Relaxed point defects in Lu2O2Se (P-3m1)

Each is one defect in a periodic cell, named by the atoms that it adds and removes. Nearby atoms may have rearranged, and its site needn't be the most stable one. Unless it was free, the lattice is the bulk crystal's, which may come from another functional.

Lu in place of one O atom (Lu25O23Se12, charge +1, atomic moments summing to 1.3 μB), loosely relaxed in r2SCAN:
60
Lattice="7.4843 0 -6.6798 -3.7422 6.4816 -6.6798 3.7422 6.4816 6.6798" pbc="T T T"
O 1.837 5.296 -9.214
O 5.636 5.272 -9.222
Lu 1.527 7.389 -8.801
Lu 5.929 7.358 -8.791
Lu 3.74 4.293 -8.668
Lu 3.725 8.637 -7.492
Se 7.475 0.012 -6.652
Se 5.628 3.242 -6.651
Se 1.859 3.26 -6.682
Se 3.727 6.292 -6.652
Se -0.023 6.473 -6.665
Se 5.779 9.799 -6.665
Lu 3.696 2.203 -4.79
Lu -1.886 5.343 -4.785
Lu 5.609 11.863 -4.752
Lu 1.833 5.393 -4.71
Lu 5.601 5.412 -4.749
Lu 7.512 8.614 -4.711
Lu 0.016 8.651 -4.747
Lu 7.484 2.16 -4.635
Lu 3.741 8.642 -4.519
O 5.543 1.057 -4.226
O 0.008 4.3 -4.192
O 3.722 4.347 -4.206
O 7.502 4.385 -4.221
O -1.819 7.515 -4.22
O 1.902 7.55 -4.167
O 5.608 7.598 -4.169
O 3.717 10.779 -4.17
O 7.472 10.771 -4.208
O 0 2.164 -2.498
O 3.615 2.21 -2.545
O 1.853 5.397 -2.484
O 5.542 5.486 -2.533
O 9.46 5.488 -2.542
O 7.5 8.631 -2.484
O 0.107 8.667 -2.531
O 1.877 11.904 -2.487
O 3.743 8.641 -2.41
Lu 7.507 4.701 -2.114
Lu 3.718 4.338 -1.987
Lu 0.032 10.82 -1.98
Lu 1.819 1.089 -1.928
Lu 0.02 4.275 -1.929
Lu 1.89 7.533 -1.895
Lu 5.63 7.595 -1.895
Lu 9.388 7.603 -1.929
Lu 3.706 10.8 -1.895
Se 1.862 3.226 0.03
Se 5.454 3.353 0.028
Se 0.021 6.466 0.016
Se 3.762 6.481 -0.003
Se 7.488 6.506 0.011
Se 1.862 9.706 -0.002
Lu 1.933 5.418 1.895
Lu 3.742 8.643 1.927
Lu 5.624 5.439 1.969
O 3.775 4.327 2.476
O 1.887 7.58 2.488
O 5.589 7.565 2.487

Lu in place of one O atom (Lu25O23Se12, charge +3), loosely relaxed in r2SCAN:
60
Lattice="7.4843 0 -6.6798 -3.7422 6.4816 -6.6798 3.7422 6.4816 6.6798" pbc="T T T"
O 5.612 5.328 -9.237
O 1.834 5.38 -9.202
Lu 5.813 7.402 -8.756
Lu 3.727 4.24 -8.704
Lu 1.631 7.471 -8.749
Lu 3.746 8.649 -7.063
Se 3.734 6.224 -6.751
Se 5.605 3.242 -6.699
Se 1.875 3.258 -6.682
Se -0.011 6.514 -6.67
Se 7.461 6.46 -6.671
Se 5.847 9.848 -6.745
Lu 7.482 2.16 -4.888
Lu 3.713 2.208 -4.793
Lu -1.902 5.354 -4.794
Lu 1.813 5.398 -4.725
Lu 5.619 5.396 -4.74
Lu -0.009 8.641 -4.74
Lu 7.516 8.593 -4.725
Lu 5.618 11.896 -4.738
Lu 3.743 8.643 -4.293
O 5.643 1.115 -4.19
O -0.014 4.315 -4.215
O 7.493 4.275 -4.193
O 3.726 4.374 -4.218
O -1.912 7.575 -4.195
O 1.903 7.578 -4.159
O 5.585 7.582 -4.158
O 3.743 10.767 -4.157
O 7.446 10.762 -4.219
O 3.674 2.198 -2.555
O 9.418 5.437 -2.559
O -0.001 2.163 -2.532
O 1.815 5.414 -2.504
O 5.609 5.447 -2.526
O 0.038 8.625 -2.525
O 7.503 8.588 -2.505
O 1.91 11.924 -2.504
O 3.743 8.641 -2.27
Lu 7.52 4.576 -2.075
Lu 1.831 1.111 -1.963
Lu -0.01 4.273 -1.964
Lu 3.677 4.372 -2.023
Lu 9.403 7.577 -1.964
Lu 0.075 10.833 -2.025
Lu 1.842 7.528 -1.844
Lu 5.657 7.556 -1.842
Lu 3.727 10.844 -1.842
Se 5.393 3.378 -0.072
Se 1.868 3.241 -0.019
Se 3.754 6.467 -0.003
Se 7.521 6.472 0.009
Se 1.854 9.72 -0.003
Lu 1.925 5.4 1.884
Lu 3.742 8.642 1.9
Lu 5.642 5.449 1.955
O 3.796 4.309 2.459
O 1.885 7.552 2.465
O 5.612 7.572 2.466
Se 3.745 6.48 6.657

Lu in place of one O atom (Lu25O23Se12, charge +5), relaxed in r2SCAN:
60
Lattice="7.4843 0 -6.6798 -3.7422 6.4816 -6.6798 3.7422 6.4816 6.6798" pbc="T T T"
O 5.264 7.78 -10.473
Lu 3.743 8.649 -9.251
O 5.68 5.286 -9.164
O 1.692 5.361 -9.146
Lu 3.675 4.33 -8.625
Lu 6.108 7.219 -8.324
Lu 1.326 7.306 -8.328
Se 3.716 6.622 -6.962
Se 5.503 9.631 -6.962
Se 1.871 3.305 -6.661
Se 5.523 3.353 -6.684
Se 7.433 12.831 -6.682
Se -0.257 6.427 -6.492
Lu 7.486 2.162 -5.401
Lu 3.742 8.642 -4.784
Lu 3.69 2.281 -4.662
Lu -1.949 5.294 -4.664
Lu 1.844 5.411 -4.731
Lu 7.491 8.614 -4.728
Lu 5.661 5.406 -4.633
Lu -0.023 8.597 -4.632
Lu 5.585 11.921 -4.636
O 1.9 7.568 -4.254
O 5.592 7.586 -4.252
O 3.731 10.772 -4.253
O 0.007 4.306 -4.193
O 3.785 4.427 -4.179
O 7.371 10.786 -4.179
O 5.977 1.279 -3.794
O 7.477 3.917 -3.797
O -0.001 2.163 -2.501
O 3.606 2.163 -2.485
O 1.881 5.397 -2.502
O 9.426 5.517 -2.478
O 5.667 5.577 -2.463
O 0.124 8.51 -2.461
O 3.741 8.643 -2.534
O 7.482 8.656 -2.499
O 1.859 11.875 -2.502
Lu 1.766 1.048 -1.983
Lu 0.079 4.249 -1.984
Lu 9.379 7.669 -1.982
Lu 3.78 4.377 -1.946
Lu 1.998 7.516 -1.938
Lu 5.588 7.696 -1.938
Lu 0.028 10.741 -1.943
Lu 3.637 10.716 -1.938
Lu 7.535 4.926 -1.643
Se 5.747 3.194 -0.286
Se 2.014 3.262 -0.003
Se 3.795 6.449 0.02
Se 1.816 9.685 0.022
Se 0.172 6.292 0.194
Se 7.566 6.729 0.194
Lu 3.742 8.64 1.892
Lu 1.998 5.382 2.023
Lu 5.633 5.419 1.951
O 3.812 4.228 2.504
O 1.88 7.571 2.491
O 5.597 7.562 2.489

Lu in place of one O atom (Lu25O23Se12, charge -1), loosely relaxed in r2SCAN:
60
Lattice="7.4843 0 -6.6798 -3.7422 6.4816 -6.6798 3.7422 6.4816 6.6798" pbc="T T T"
Se 3.72 6.487 -13.317
O 1.81 5.248 -9.217
O 5.676 5.242 -9.22
Lu 1.522 7.374 -8.851
Lu 5.944 7.366 -8.839
Lu 3.751 4.373 -8.665
Lu 3.725 8.632 -7.681
Se 1.854 3.267 -6.679
Se -0.009 6.465 -6.679
Se 5.627 3.251 -6.631
Se 3.724 6.335 -6.607
Se 5.742 9.766 -6.629
Lu 3.687 2.199 -4.79
Lu -1.882 5.34 -4.781
Lu 5.624 11.843 -4.753
Lu 1.843 5.393 -4.699
Lu 5.583 5.408 -4.746
Lu 7.505 8.618 -4.7
Lu 0.028 8.674 -4.745
Lu 3.741 8.643 -4.586
Lu 7.482 2.16 -4.401
O 5.441 0.996 -4.262
O -1.72 7.46 -4.252
O 0.024 4.291 -4.183
O 3.706 4.331 -4.213
O 7.506 4.496 -4.25
O 1.901 7.535 -4.166
O 5.62 7.607 -4.169
O 3.705 10.788 -4.172
O 7.492 10.762 -4.214
O -0.003 2.167 -2.487
O 3.565 2.18 -2.545
O 1.892 5.377 -2.47
O 5.51 5.528 -2.535
O 9.467 5.537 -2.538
O 0.156 8.679 -2.531
O 7.501 8.674 -2.47
O 1.849 11.888 -2.477
O 3.741 8.64 -2.442
Lu 7.499 4.709 -2.159
Lu 3.779 4.282 -1.987
Lu -0.027 10.805 -1.969
Lu 1.796 1.07 -1.904
Lu 0.047 4.275 -1.907
Lu 1.905 7.521 -1.908
Lu 5.634 7.616 -1.912
Lu 9.377 7.628 -1.908
Lu 3.683 10.788 -1.907
Se 1.874 3.223 0.047
Se 0.027 6.477 0.004
Se 3.768 6.484 -0.001
Se 7.472 6.501 -0.002
Se 1.856 9.696 0
Se 5.497 3.336 0.069
Lu 1.935 5.427 1.899
Lu 3.742 8.645 1.939
Lu 5.619 5.428 1.976
O 3.771 4.351 2.47
O 1.889 7.601 2.499
O 5.567 7.554 2.496

Lu in place of one O atom (Lu25O23Se12, charge -3, atomic moments summing to 1.4 μB), loosely relaxed in r2SCAN:
60
Lattice="7.4843 0 -6.6798 -3.7422 6.4816 -6.6798 3.7422 6.4816 6.6798" pbc="T T T"
Se 3.722 6.476 -13.324
O 1.835 5.189 -9.201
O 5.67 5.187 -9.201
Lu 1.467 7.329 -8.83
Lu 6.018 7.325 -8.844
Lu 3.758 4.384 -8.643
Lu 3.75 8.572 -7.85
Se 1.849 3.255 -6.664
Se 5.647 3.253 -6.625
Se 3.703 6.348 -6.585
Se -0.021 6.445 -6.644
Se 5.679 9.766 -6.584
Lu 3.7 2.182 -4.752
Lu 5.569 5.419 -4.753
Lu -1.862 5.35 -4.748
Lu 1.852 5.392 -4.684
Lu 7.497 8.645 -4.711
Lu 0.02 8.66 -4.731
Lu 5.611 11.861 -4.724
Lu 3.741 8.654 -4.628
Lu 7.483 2.147 -4.422
O 5.482 1.02 -4.285
O 7.492 4.567 -4.266
O -1.755 7.475 -4.287
O 0.047 4.265 -4.185
O 3.727 4.325 -4.206
O 1.928 7.532 -4.182
O 5.622 7.619 -4.174
O 3.688 10.781 -4.18
O 7.498 10.775 -4.204
O 0.017 2.169 -2.479
O 3.545 2.224 -2.525
O 1.976 5.344 -2.464
O 5.519 5.563 -2.53
O 9.434 5.58 -2.535
O 0.19 8.729 -2.529
O 3.73 8.656 -2.455
O 7.495 8.675 -2.473
O 1.758 11.84 -2.471
Lu 7.487 4.683 -2.17
Lu 3.839 4.271 -1.954
Lu -0.111 10.788 -1.961
Lu 1.835 1.026 -1.927
Lu 0.086 4.317 -1.924
Lu 1.877 7.498 -1.942
Lu 5.615 7.648 -1.918
Lu 9.385 7.657 -1.906
Lu 3.657 10.836 -1.933
Se 0.04 6.491 0.022
Se 3.767 6.493 -0.001
Se 7.46 6.507 -0.002
Se 1.86 9.705 0.005
Se 1.872 3.222 0.054
Se 5.556 3.288 0.097
Lu 1.924 5.436 1.903
Lu 3.743 8.643 1.939
Lu 5.613 5.419 1.987
O 3.743 4.357 2.464
O 1.885 7.626 2.498
O 5.548 7.551 2.49

Lu in place of one O atom (Lu25O23Se12, charge +2, atomic moments summing to 0.7 μB), loosely relaxed in r2SCAN:
60
Lattice="7.4843 0 -6.6798 -3.7422 6.4816 -6.6798 3.7422 6.4816 6.6798" pbc="T T T"
O 1.823 5.338 -9.208
O 5.632 5.286 -9.227
Lu 5.842 7.341 -8.764
Lu 1.622 7.412 -8.759
Lu 3.733 4.277 -8.671
Lu 3.762 8.712 -7.367
Se 7.482 0.004 -6.674
Se 5.613 3.246 -6.671
Se 1.871 3.26 -6.685
Se 3.723 6.306 -6.676
Se -0.014 6.486 -6.673
Se 7.48 6.459 -6.669
Se 5.838 9.821 -6.682
Lu 3.712 2.199 -4.78
Lu 7.48 2.164 -4.75
Lu -1.893 5.344 -4.795
Lu 5.6 5.409 -4.752
Lu 1.821 5.39 -4.715
Lu -0.009 8.632 -4.729
Lu 7.517 8.605 -4.708
Lu 5.613 11.881 -4.745
Lu 3.73 8.625 -4.458
O 5.598 1.084 -4.201
O -0.004 4.3 -4.202
O 3.718 4.346 -4.21
O 7.498 4.349 -4.213
O -1.873 7.533 -4.202
O 1.882 7.555 -4.154
O 5.601 7.595 -4.165
O 3.729 10.761 -4.175
O 7.461 10.773 -4.202
O 9.468 5.471 -2.554
O 0.011 2.158 -2.511
O 3.669 2.186 -2.536
O 1.832 5.397 -2.491
O 5.539 5.475 -2.536
O 0.045 8.637 -2.516
O 7.502 8.62 -2.487
O 1.897 11.907 -2.497
O 3.73 8.633 -2.376
Lu 7.503 4.733 -2.114
Lu 3.692 4.348 -2.002
Lu 0.057 10.82 -2.004
Lu 1.839 1.091 -1.94
Lu 0.012 4.265 -1.94
Lu 1.855 7.529 -1.877
Lu 5.627 7.591 -1.883
Lu 9.402 7.599 -1.944
Lu 3.712 10.804 -1.881
Se 1.868 3.229 0.01
Se 5.41 3.34 0
Se 3.76 6.47 -0.004
Se 7.499 6.508 0.019
Se 1.86 9.709 -0.003
Lu 1.936 5.414 1.886
Lu 3.75 8.638 1.915
Lu 5.634 5.442 1.964
O 3.787 4.309 2.47
O 1.89 7.572 2.479
O 5.607 7.567 2.482

Lu in place of one O atom (Lu25O23Se12, charge +4, atomic moments summing to 0.7 μB), loosely relaxed in r2SCAN:
60
Lattice="7.4843 0 -6.6798 -3.7422 6.4816 -6.6798 3.7422 6.4816 6.6798" pbc="T T T"
O 5.237 7.8 -10.428
O 1.707 5.34 -9.177
O 5.694 5.293 -9.171
Lu 3.745 8.65 -9.105
Lu 3.683 4.341 -8.636
Lu 1.351 7.295 -8.413
Lu 6.11 7.226 -8.329
Se 3.723 6.605 -6.928
Se 5.52 9.643 -6.917
Se 1.872 3.299 -6.666
Se 5.521 3.352 -6.712
Se 7.444 12.861 -6.673
Se -0.224 6.438 -6.498
Lu 7.436 2.191 -5.288
Lu 3.754 8.631 -4.786
Lu 3.717 2.263 -4.664
Lu -1.934 5.308 -4.672
Lu 1.847 5.406 -4.736
Lu 7.492 8.62 -4.731
Lu 5.588 11.915 -4.673
Lu 5.656 5.392 -4.643
Lu -0.017 8.605 -4.643
O 3.733 10.765 -4.253
O 0.011 4.292 -4.193
O 3.777 4.412 -4.181
O 1.906 7.562 -4.246
O 5.606 7.582 -4.239
O 7.393 10.793 -4.189
O 5.893 1.335 -3.852
O 7.41 3.965 -3.854
O 0.007 2.153 -2.501
O 3.593 2.177 -2.482
O 1.88 5.394 -2.501
O 9.445 5.525 -2.49
O 5.632 5.568 -2.464
O 0.132 8.519 -2.463
O 3.748 8.637 -2.533
O 7.485 8.664 -2.504
O 1.863 11.865 -2.5
Lu 1.778 1.041 -1.966
Lu 0.08 4.241 -1.977
Lu 9.38 7.671 -1.97
Lu 3.773 4.364 -1.942
Lu 1.999 7.513 -1.942
Lu 5.601 7.685 -1.937
Lu 0.021 10.746 -1.94
Lu 3.646 10.713 -1.942
Lu 7.548 4.909 -1.725
Se 5.727 3.197 -0.244
Se 1.988 3.249 0.011
Se 3.789 6.448 0.023
Se 1.826 9.687 0.02
Se 0.177 6.302 0.184
Se 7.557 6.701 0.174
Lu 5.638 5.411 1.943
Lu 3.752 8.627 1.9
Lu 1.986 5.373 2.015
O 3.806 4.236 2.507
O 1.879 7.573 2.491
O 5.605 7.55 2.493

Lu in place of one O atom (Lu25O23Se12, charge -2, atomic moments summing to 0.7 μB), loosely relaxed in r2SCAN:
60
Lattice="7.4843 0 -6.6798 -3.7422 6.4816 -6.6798 3.7422 6.4816 6.6798" pbc="T T T"
Se 3.724 6.478 -13.32
O 1.858 5.196 -9.203
O 5.71 5.24 -9.215
Lu 1.451 7.327 -8.832
Lu 5.934 7.365 -8.844
Lu 3.78 4.377 -8.655
Lu 3.689 8.627 -7.768
Se 1.856 3.266 -6.667
Se -0.021 6.448 -6.655
Se 5.639 3.248 -6.632
Se 3.728 6.348 -6.611
Se 5.694 9.757 -6.602
Lu 3.697 2.175 -4.753
Lu -1.868 5.335 -4.776
Lu 1.853 5.392 -4.699
Lu 5.58 5.42 -4.748
Lu 7.504 8.63 -4.701
Lu 0.024 8.671 -4.746
Lu 5.612 11.862 -4.723
Lu 3.75 8.642 -4.604
Lu 7.473 2.158 -4.415
O 5.51 1.035 -4.272
O 7.496 4.537 -4.259
O -1.699 7.441 -4.258
O 0.04 4.281 -4.181
O 3.716 4.336 -4.207
O 1.911 7.536 -4.173
O 5.628 7.61 -4.172
O 3.695 10.766 -4.181
O 7.51 10.766 -4.208
O 0.008 2.158 -2.485
O 3.542 2.235 -2.528
O 1.896 5.384 -2.47
O 5.513 5.554 -2.53
O 9.45 5.553 -2.538
O 0.162 8.659 -2.532
O 7.51 8.675 -2.47
O 1.769 11.837 -2.473
O 3.747 8.65 -2.447
Lu 7.489 4.712 -2.166
Lu 3.793 4.296 -1.974
Lu -0.084 10.773 -1.971
Lu 1.835 1.022 -1.929
Lu 0.072 4.263 -1.906
Lu 1.916 7.528 -1.918
Lu 5.638 7.642 -1.913
Lu 9.386 7.631 -1.905
Lu 3.673 10.839 -1.937
Se 0.032 6.488 -0.005
Se 3.773 6.493 0.001
Se 7.473 6.504 0.007
Se 1.856 9.7 -0.004
Se 1.851 3.203 0.06
Se 5.503 3.346 0.079
Lu 1.929 5.427 1.9
Lu 3.74 8.644 1.935
Lu 5.629 5.435 1.995
O 3.757 4.346 2.463
O 1.888 7.61 2.495
O 5.543 7.56 2.489

Lu in place of one O atom (Lu25O23Se12, charge -4, atomic moments summing to 2 μB), loosely relaxed in r2SCAN:
60
Lattice="7.4843 0 -6.6798 -3.7422 6.4816 -6.6798 3.7422 6.4816 6.6798" pbc="T T T"
Se 3.723 6.481 -13.321
O 1.828 5.185 -9.201
O 5.68 5.194 -9.2
Lu 1.478 7.332 -8.828
Lu 6.01 7.34 -8.832
Lu 3.762 4.431 -8.625
Lu 3.745 8.646 -7.931
Se 1.851 3.252 -6.667
Se -0.02 6.437 -6.651
Se 5.632 3.253 -6.631
Se 3.731 6.402 -6.571
Se 5.692 9.76 -6.575
Lu 3.7 2.176 -4.743
Lu -1.866 5.356 -4.744
Lu 1.864 5.389 -4.699
Lu 5.586 5.411 -4.725
Lu 7.496 8.642 -4.698
Lu 0.022 8.658 -4.727
Lu 5.618 11.858 -4.722
Lu 3.743 8.642 -4.646
Lu 7.481 2.162 -4.427
O 5.469 1.012 -4.291
O 7.498 4.491 -4.286
O -1.732 7.468 -4.287
O 0.049 4.268 -4.186
O 3.718 4.31 -4.209
O 1.923 7.524 -4.184
O 5.619 7.627 -4.183
O 3.687 10.774 -4.186
O 7.504 10.789 -4.209
O 0 2.163 -2.48
O 3.528 2.203 -2.522
O 1.969 5.334 -2.472
O 5.441 5.55 -2.522
O 9.5 5.567 -2.524
O 3.742 8.642 -2.46
O 0.209 8.714 -2.523
O 7.494 8.765 -2.473
O 1.764 11.83 -2.473
Lu 7.482 4.781 -2.153
Lu -0.101 10.769 -1.952
Lu 1.819 1.017 -1.926
Lu 3.825 4.248 -1.947
Lu 0.08 4.311 -1.926
Lu 1.895 7.483 -1.946
Lu 5.671 7.624 -1.944
Lu 9.324 7.638 -1.926
Lu 3.661 10.819 -1.944
Se 1.871 3.217 0.048
Se 0.042 6.488 0.031
Se 3.762 6.492 0.01
Se 7.453 6.518 0.031
Se 1.867 9.702 0.007
Se 5.543 3.284 0.105
Lu 1.909 5.431 1.933
Lu 3.742 8.643 1.943
Lu 5.608 5.411 1.981
O 3.744 4.345 2.467
O 5.539 7.543 2.494
O 1.891 7.635 2.493

Lu in place of one Se atom (Lu25O24Se11, charge +1, atomic moments summing to 1.4 μB), loosely relaxed in r2SCAN:
60
Lattice="7.4843 0 -6.6798 -3.7422 6.4816 -6.6798 3.7422 6.4816 6.6798" pbc="T T T"
O 3.761 8.635 -9.157
O 5.606 5.388 -9.118
O 1.842 5.409 -8.959
Lu 5.624 7.557 -8.607
Lu 3.753 4.316 -8.543
Lu 1.849 7.623 -8.517
Se 5.642 3.2 -6.662
Se -0.069 6.47 -6.666
Se 5.618 9.707 -6.685
Lu 6.946 12.115 -6.696
Se 3.765 6.494 -6.648
Lu 0.014 8.575 -4.832
Lu 7.492 2.08 -4.718
Lu 3.746 2.189 -4.682
Lu 1.89 5.393 -4.733
Lu 5.643 5.387 -4.728
Lu 3.746 8.618 -4.705
Lu 7.464 8.663 -4.736
Lu -1.848 5.462 -4.623
Lu 5.478 11.923 -4.371
O 0.016 4.345 -4.175
O 3.769 4.334 -4.162
O 7.527 4.317 -4.182
O 1.898 7.538 -4.197
O 5.625 7.562 -4.167
O 7.407 10.869 -4.186
O 5.566 1.117 -4.052
O -1.839 7.582 -4.143
O 3.71 10.751 -4.115
O 0.01 2.218 -2.563
O 0.039 8.555 -2.571
O 1.903 11.863 -2.579
O 3.694 2.177 -2.451
O 1.888 5.396 -2.489
O 5.658 5.408 -2.481
O 9.468 5.388 -2.487
O 3.743 8.623 -2.456
O 7.484 8.677 -2.512
Lu 0.107 10.672 -2.289
Lu 9.403 7.642 -2.066
Lu 1.798 1.053 -1.954
Lu 7.523 4.312 -1.976
Lu 0.023 4.329 -1.921
Lu 3.752 4.321 -1.924
Lu 1.888 7.523 -1.947
Lu 5.633 7.559 -1.941
Lu 3.701 10.77 -1.856
Se 1.848 3.204 -0.008
Se 5.666 3.265 -0.008
Se 0.013 6.506 0.003
Se 3.776 6.511 -0.015
Se 7.71 6.462 0.023
Se 5.626 9.698 0.022
Se 1.735 9.866 -0.009
Lu 1.871 5.398 1.874
Lu 5.662 5.428 1.871
Lu 3.76 8.68 1.905
O 3.775 4.294 2.298
O 1.872 7.581 2.426
O 5.617 7.564 2.474

Lu in place of one Se atom (Lu25O24Se11, charge +3), loosely relaxed in r2SCAN:
60
Lattice="7.4843 0 -6.6798 -3.7422 6.4816 -6.6798 3.7422 6.4816 6.6798" pbc="T T T"
O 1.816 5.395 -9.151
O 3.782 8.67 -9.148
O 5.625 5.345 -9.002
Lu 1.911 7.557 -8.642
Lu 3.672 4.284 -8.528
Lu 5.563 7.516 -8.54
Lu -2.639 6.519 -6.765
Se 5.682 3.195 -6.685
Se 0.029 6.463 -6.679
Se 3.712 6.496 -6.662
Se 5.606 9.759 -6.658
Lu 3.838 2.192 -4.875
Lu -0.017 8.581 -4.777
Lu 1.9 5.378 -4.712
Lu 5.61 5.45 -4.747
Lu 7.429 8.63 -4.713
Lu 3.686 8.669 -4.717
Lu 5.592 11.876 -4.691
Lu 7.431 2.25 -4.627
Lu -1.847 5.182 -4.397
O -2.024 7.371 -4.39
O 5.671 1.056 -4.203
O 3.773 4.339 -4.225
O 7.49 4.366 -4.16
O 1.841 7.545 -4.181
O 5.556 7.597 -4.173
O 0.059 4.268 -4.116
O 7.44 10.768 -4.077
O 3.601 10.884 -4.122
O 0.017 2.138 -2.563
O 3.872 2.227 -2.62
O -0.117 8.544 -2.566
O 1.899 5.381 -2.475
O 5.622 5.432 -2.501
O 9.381 5.42 -2.505
O 7.465 8.618 -2.477
O 3.684 8.676 -2.478
Lu 1.991 1.318 -2.343
Lu -0.127 10.666 -2.061
O 1.58 12.122 -2.139
Lu 3.801 4.354 -1.982
Lu 1.839 7.543 -1.96
Lu 9.334 7.581 -1.993
Lu 0.06 4.294 -1.866
Lu 7.48 4.367 -1.912
Lu 5.583 7.576 -1.94
Lu 3.694 10.813 -1.92
Se 1.823 3.033 -0.025
Se 5.583 3.228 -0.023
Se 0.014 6.491 0.012
Se 3.678 6.472 -0.031
Se 7.543 6.482 -0.025
Se 5.562 9.727 -0.009
Se 1.757 9.873 0.013
Lu 5.573 5.397 1.768
Lu 1.856 5.428 1.932
Lu 3.702 8.638 1.862
O 5.655 7.565 2.288
O 3.757 4.281 2.451
O 1.849 7.579 2.468

Lu in place of one Se atom (Lu25O24Se11, charge +5), relaxed in r2SCAN:
60
Lattice="7.4843 0 -6.6798 -3.7422 6.4816 -6.6798 3.7422 6.4816 6.6798" pbc="T T T"
O 3.682 5.983 -11.816
O 5.541 5.218 -9.259
O 2.014 5.251 -9.053
O 3.863 8.595 -9.05
Lu 5.666 7.39 -8.633
Lu 1.935 7.563 -8.492
Lu 3.809 4.306 -8.294
Se 5.783 2.895 -6.679
Se 0.034 6.427 -6.726
Se 1.962 9.695 -6.665
Se 3.841 6.485 -6.61
Se 5.713 10.001 -6.521
Lu 7.402 8.417 -5.027
Lu -1.719 5.431 -4.78
Lu 0.085 8.559 -4.775
Lu 1.946 5.338 -4.719
Lu 5.67 5.299 -4.705
Lu 3.724 8.626 -4.67
Lu 3.779 2.145 -4.648
Lu 7.572 2.042 -4.524
Lu 5.384 11.953 -4.414
O 0.085 4.219 -4.203
O 3.814 4.277 -4.176
O -1.743 7.512 -4.16
O 1.934 7.499 -4.181
O 5.61 7.475 -4.233
O 7.581 4.243 -4.118
O 5.581 1.085 -4.03
O 3.479 10.927 -3.877
O 7.407 8.943 -2.833
O -0.09 2.037 -2.522
O 1.903 5.314 -2.494
O 5.687 5.382 -2.482
O 0.033 8.462 -2.502
O 3.791 8.591 -2.466
O 3.815 2.178 -2.437
O 9.444 5.502 -2.373
Lu 9.113 7.757 -2.362
Lu -0.033 10.546 -2.068
Lu 1.931 1.189 -1.965
Lu 0.03 4.224 -1.998
Lu 5.628 7.536 -2.018
Lu 3.794 4.299 -1.924
Lu 7.518 4.312 -1.91
Lu 1.906 7.452 -1.943
Lu 3.885 10.645 -1.715
O 0.901 12.367 -1.477
Lu 10.498 6.395 -0.317
Se 0.001 6.292 -0.055
Se 1.831 3.096 0.034
Se 3.759 6.448 -0.043
Se 7.618 6.523 -0.041
Se 1.849 9.719 0.003
Se 5.693 9.581 0.064
Lu 5.583 5.39 1.718
Lu 1.914 5.295 1.898
Lu 3.785 8.565 1.895
O 1.808 7.483 2.273
O 3.849 4.278 2.494
O 5.667 7.423 2.546

Lu in place of one Se atom (Lu25O24Se11, charge -1, atomic moments summing to 1.4 μB), loosely relaxed in r2SCAN:
60
Lattice="7.4843 0 -6.6798 -3.7422 6.4816 -6.6798 3.7422 6.4816 6.6798" pbc="T T T"
O 3.701 8.626 -9.161
O 1.788 5.436 -9.097
O 5.557 5.373 -9.094
Lu 3.692 4.309 -8.683
Lu 1.823 7.597 -8.588
Lu 5.673 7.627 -8.596
Se 5.602 3.202 -6.691
Se 1.866 3.26 -6.696
Se -0.06 6.497 -6.714
Se 3.747 6.507 -6.692
Se 7.47 6.493 -6.694
Se 5.677 9.839 -6.732
Lu 5.596 5.372 -4.762
Lu 3.805 8.66 -4.752
Lu 7.434 2.061 -4.738
Lu 3.676 2.204 -4.73
Lu 1.879 5.448 -4.692
Lu 0.081 8.621 -4.735
Lu 7.491 8.592 -4.709
Lu 5.378 11.993 -4.602
Lu -1.316 5.755 -4.401
O 3.752 4.326 -4.181
O 7.434 4.28 -4.226
O 5.635 7.538 -4.198
O 2.006 7.615 -4.218
O 7.205 10.718 -4.238
O 3.638 10.773 -4.165
O 5.486 1.154 -4.126
O 0.152 4.184 -4.145
O -1.843 7.832 -4.111
O 9.275 5.368 -2.593
O -0.028 2.153 -2.491
O 3.665 2.168 -2.479
O 1.966 5.374 -2.461
O 5.611 5.403 -2.512
O 3.784 8.637 -2.501
O 7.516 8.615 -2.5
O 0.078 8.744 -2.504
O 1.859 11.858 -2.533
Lu -0.048 10.849 -2.197
Lu 7.453 4.299 -1.997
Lu 1.847 7.529 -2.007
Lu 1.777 1.055 -1.95
Lu 0.045 4.335 -1.916
Lu 3.757 4.3 -1.926
Lu 9.424 7.499 -1.922
Lu 5.627 7.561 -1.947
Lu 3.702 10.765 -1.923
Se 1.844 3.194 -0.012
Se 5.637 3.244 -0.014
Se 3.73 6.482 -0.028
Se 7.472 6.487 -0.01
Se 1.896 9.65 -0.019
Lu 0.332 11.803 0.553
Lu 1.801 5.375 1.859
Lu 5.587 5.414 1.877
Lu 3.731 8.61 1.938
O 3.717 4.354 2.356
O 1.882 7.521 2.488
O 5.584 7.539 2.487
